Relaxed crystal structures

TlSbS2 (P-1), relaxed in PBE:
{"group": "P-1", "cell": {"a": 6.34, "b": 6.96, "c": 11.958, "alpha": 104.62, "beta": 96.52, "gamma": 108.98}, "sites": [["Tl", "2i", 0.0896, 0.2904, 0.1755], ["Tl", "2i", 0.3849, 0.7266, 0.5711], ["Sb", "2i", 0.1356, 0.2066, 0.6678], ["Sb", "2i", 0.4383, 0.792, 0.0793], ["S", "2i", 0.0875, 0.1768, 0.4085], ["S", "2i", 0.1755, 0.2259, 0.8928], ["S", "2i", 0.4678, 0.8169, 0.8589], ["S", "2i", 0.4716, 0.793, 0.3199]]}

Tl3SbBr6 (P21/c), relaxed in PBE:
{"group": "P2_1/n", "cell": {"a": 7.783, "b": 8.633, "c": 11.435, "beta": 92.59}, "sites": [["Sb", "2a", 0, 0, 0], ["Tl", "2d", 0, 0, 0.5], ["Tl", "4e", 0.5311, 0.9237, 0.235], ["Br", "4e", 0.131, 0.0621, 0.2311], ["Br", "4e", 0.6984, 0.1702, 0.0448], ["Br", "4e", 0.1613, 0.2756, 0.922]]}

TlSbBr4 (P2/c), relaxed in PBE:
{"group": "P2/c", "cell": {"a": 7.299, "b": 8.477, "c": 7.742, "beta": 93.84}, "sites": [["Tl", "2f", 0.5, 0.6684, 0.25], ["Sb", "2e", 0, 0.1418, 0.25], ["Br", "4g", 0.2257, 0.8928, 0.4646], ["Br", "4g", 0.2221, 0.3643, 0.3918]]}

Tl2SbBr5 (P21), relaxed in PBE:
{"group": "P2_1", "cell": {"a": 8.182, "b": 8.499, "c": 9.579, "beta": 92.89}, "sites": [["Sb", "2a", 0.7602, 0, 0.7604], ["Tl", "2a", 0.3119, 0.9259, 0.001], ["Tl", "2a", 0.1802, 0.0911, 0.5012], ["Br", "2a", 0.7105, 0.9918, 0.4945], ["Br", "2a", 0.4697, 0.1788, 0.7833], ["Br", "2a", 0.0444, 0.8166, 0.7349], ["Br", "2a", 0.9447, 0.2787, 0.7413], ["Br", "2a", 0.5753, 0.7213, 0.7876]]}

Tl3Sb2Br9 (P321), relaxed in PBE:
{"group": "P321", "cell": {"a": 8.014, "c": 9.965}, "sites": [["Tl", "1a", 0, 0, 0], ["Tl", "2d", "1/3", "2/3", 0.5954], ["Sb", "2d", "1/3", "2/3", 0.1712], ["Br", "3e", 0.4081, 0, 0], ["Br", "6g", 0.2489, 0.3572, 0.3276]]}
